Relaxed crystal structures

AgAsSe3 (I4/mmm), relaxed in r2SCAN+rVV10:
{"group": "I4/mmm", "cell": {"a": 3.775, "c": 33.121}, "sites": [["Ag", "4e", 0, 0, 0.1608], ["As", "4e", 0, 0, 0.4253], ["Se", "4d", 0, 0.5, 0.25], ["Se", "4e", 0, 0, 0.0602], ["Se", "4e", 0, 0, 0.3533]]}

AgAsSe3 (P21), relaxed in r2SCAN+rVV10:
{"group": "P2_1", "cell": {"a": 6.926, "b": 6.933, "c": 6.021, "beta": 109.99}, "sites": [["Ag", "2a", 0.069, 0.52, 0.5169], ["As", "2a", 0.234, 0.1886, 0.0731], ["Se", "2a", 0.2581, 0.2026, 0.4665], ["Se", "2a", 0.3066, 0.5264, 0.9841], ["Se", "2a", 0.1401, 0.7303, 0.1676]]}

AgAsSe3 (P21), relaxed in r2SCAN+rVV10:
{"group": "P2_1", "cell": {"a": 6.312, "b": 6.218, "c": 6.692, "beta": 109.76}, "sites": [["Ag", "2a", 0.2808, 0.02, 0.1461], ["As", "2a", 0.2296, 0.5162, 0.5326], ["Se", "2a", 0.1692, 0.1378, 0.4881], ["Se", "2a", 0.3954, 0.3918, 1.0417], ["Se", "2a", 0.1569, 0.6189, 0.1479]]}

AgAsSe3 (P21/c), no spin, relaxed in r2SCAN+rVV10:
{"group": "P2_1/c", "cell": {"a": 9.619, "b": 8.869, "c": 6.112, "beta": 91.02}, "sites": [["Ag", "4e", -0.0359, 0.1874, 0.0606], ["As", "4e", 0.4252, 0.8614, 0.7047], ["Se", "4e", 0.0915, 0.0655, 0.7138], ["Se", "4e", 0.3266, 0.0948, 0.8248], ["Se", "4e", 0.2838, 0.8348, 0.3735]]}

AgAsSe3 (P21/c), relaxed in r2SCAN+rVV10:
{"group": "P2_1/c", "cell": {"a": 7.877, "b": 7.894, "c": 8.219, "beta": 96.46}, "sites": [["Ag", "4e", 0.0125, 0.2482, -0.0028], ["As", "4e", 0.334, 0.9975, 0.7673], ["Se", "4e", 0.033, 0.0418, 0.7481], ["Se", "4e", 0.3345, 0.7522, 0.4401], ["Se", "4e", 0.3647, 0.2732, 0.465]]}

AgAsSe3 (P-1), relaxed in r2SCAN+rVV10:
{"group": "P-1", "cell": {"a": 5.679, "b": 6.832, "c": 8.41, "alpha": 100.37, "beta": 112.01, "gamma": 109.91}, "sites": [["Ag", "2i", 0.7327, 0.3357, 0.5859], ["As", "2i", 0.9, 0.0137, 0.2313], ["Se", "2i", 0.1758, 0.3072, 0.5158], ["Se", "2i", 0.9228, 0.2854, 0.0805], ["Se", "2i", 0.3086, 0.9545, 0.2382]]}

AgAsSe2 (Cm), no spin, relaxed in r2SCAN+rVV10:
{"group": "Cm", "cell": {"a": 6.872, "b": 3.872, "c": 6.931, "beta": 110.9}, "sites": [["Ag", "2a", 0.542, 0, 0.473], ["As", "2a", 0.0516, 0, -0.0214], ["Se", "2a", 0.7658, 0, 0.2186], ["Se", "2a", 0.2572, 0, 0.7442]]}

AgAsSe3 (Pca21), relaxed in r2SCAN+rVV10:
{"group": "Pca2_1", "cell": {"a": 6.376, "b": 10.416, "c": 7.772}, "sites": [["Ag", "4a", -0.0232, 0.0544, 0.13], ["As", "4a", 0.0867, 0.3231, 0.7446], ["Se", "4a", 0.179, 0.1135, 0.8449], ["Se", "4a", 0.8226, 0.231, 0.5534], ["Se", "4a", 0.8836, 0.4145, 0.976]]}

AgAsSe3 (Pc), no spin, relaxed in r2SCAN+rVV10:
{"group": "Pc", "cell": {"a": 6.108, "b": 6.979, "c": 6.528, "beta": 85.3}, "sites": [["Ag", "2a", 0.51, 0.1006, 0.04], ["As", "2a", 0.0495, 0.7563, 0.0557], ["Se", "2a", 0.4172, 0.7532, 0.9237], ["Se", "2a", 0.9236, 0.1037, 0.116], ["Se", "2a", 0.1686, 0.7041, 0.4105]]}

AgAsSe3 (Cmce), relaxed in r2SCAN+rVV10:
{"group": "Cmce", "cell": {"a": 8, "b": 10.915, "c": 12.065}, "sites": [["Ag", "8e", 0.25, 0.0807, 0.25], ["As", "8f", 0, 0.1977, 0.9573], ["Se", "8f", 0, 0.2642, 0.7727], ["Se", "16g", 0.2466, 0.0665, 0.9221]]}

AgAsSe3 (P21), relaxed in r2SCAN+rVV10:
{"group": "P2_1", "cell": {"a": 5.686, "b": 5.673, "c": 7.842, "beta": 84.24}, "sites": [["Ag", "2a", 0.765, 0.5, 0.4921], ["As", "2a", 0.7556, -0.0247, 0.1689], ["Se", "2a", 0.7447, 0.9855, 0.4716], ["Se", "2a", 0.695, 0.3991, 0.1482], ["Se", "2a", 0.1808, -0.0615, 0.151]]}

AgAsSe3 (P21/c), relaxed in r2SCAN+rVV10:
{"group": "P2_1/c", "cell": {"a": 5.98, "b": 6.959, "c": 15.094, "beta": 122.96}, "sites": [["Ag", "4e", 0.558, 0.3898, 0.7967], ["As", "4e", 0.1397, 0.0495, 0.869], ["Se", "4e", 0.5397, 0.0594, 0.8763], ["Se", "4e", 0.0989, 0.3865, 0.9139], ["Se", "4e", 0.2173, 0.5955, 0.8248]]}

AgAsSe3 (P212121), relaxed in r2SCAN+rVV10:
{"group": "P2_12_12_1", "cell": {"a": 5.986, "b": 6.945, "c": 12.597}, "sites": [["Ag", "4a", 0.4924, 0.6887, 0.2887], ["As", "4a", 0.9774, 0.3572, 0.3728], ["Se", "4a", 0.3661, 0.3681, 0.3815], ["Se", "4a", 0.8677, 0.6961, 0.4109], ["Se", "4a", 0.1146, 0.8998, 0.3214]]}

AgAsSe3 (P21/c), relaxed in r2SCAN+rVV10:
{"group": "P2_1/c", "cell": {"a": 7.123, "b": 6.85, "c": 11.771, "beta": 107.52}, "sites": [["Ag", "4e", 0.1085, 0.1924, 0.0109], ["As", "4e", 0.2347, 0.8373, 0.782], ["Se", "4e", 0.2649, 0.8476, 0.9824], ["Se", "4e", 0.2938, 0.1823, 0.7283], ["Se", "4e", 0.1263, 0.3864, 0.8243]]}

AgAsSe3 (C2/m), relaxed in r2SCAN+rVV10:
{"group": "C2/m", "cell": {"a": 12.454, "b": 7.145, "c": 6.89, "beta": 128.13}, "sites": [["Ag", "4h", 0, 0.2128, 0.5], ["As", "4i", 0.1633, 0, 0.2352], ["Se", "4i", 0.3308, 0, 0.1896], ["Se", "4i", 0.2221, 0, 0.6327], ["Se", "4g", 0, 0.2495, 0]]}

AgAsSe3 (Pbca), relaxed in r2SCAN+rVV10:
{"group": "Pbca", "cell": {"a": 7.904, "b": 8.248, "c": 15.592}, "sites": [["Ag", "8c", 0.2299, 0.932, 0.7566], ["As", "8c", -0.0015, 0.2126, 0.9166], ["Se", "8c", 0.0435, 0.2004, 0.7657], ["Se", "8c", 0.2284, 0.0198, 0.9323], ["Se", "8c", 0.7485, 0.041, 0.9171]]}

AgAsSe3 (Pna21), relaxed in r2SCAN+rVV10:
{"group": "Pna2_1", "cell": {"a": 5.976, "b": 13.175, "c": 6.884}, "sites": [["Ag", "4a", 0.4948, 0.0425, 0.39], ["As", "4a", 0.9767, 0.1208, 0.055], ["Se", "4a", 0.3666, 0.1253, 0.061], ["Se", "4a", 0.8722, 0.1565, 0.4007], ["Se", "4a", 0.1156, 0.065, 0.5997]]}

AgAsSe3 (C2), relaxed in r2SCAN+rVV10:
{"group": "C2", "cell": {"a": 15.828, "b": 6.903, "c": 5.968, "beta": 123.45}, "sites": [["Ag", "4c", 0.2933, 0.39, 0.5579], ["As", "4c", 0.3702, 0.0569, 0.1521], ["Se", "4c", 0.3748, 0.0603, 0.5494], ["Se", "4c", 0.4058, 0.4009, 0.1012], ["Se", "4c", 0.3153, 0.6009, 0.2118]]}

AgAsSe3 (P21/c), relaxed in r2SCAN+rVV10:
{"group": "P2_1/c", "cell": {"a": 6.733, "b": 4.44, "c": 16.402, "beta": 101.17}, "sites": [["Ag", "4e", 0.0511, 0.0689, 0.1491], ["As", "4e", 0.4486, 0.0325, 0.3572], ["Se", "4e", 0.1832, 0.0442, 0.4426], ["Se", "4e", 0.2377, 0.6868, 0.2685], ["Se", "4e", 0.3324, 0.1465, 0.0626]]}
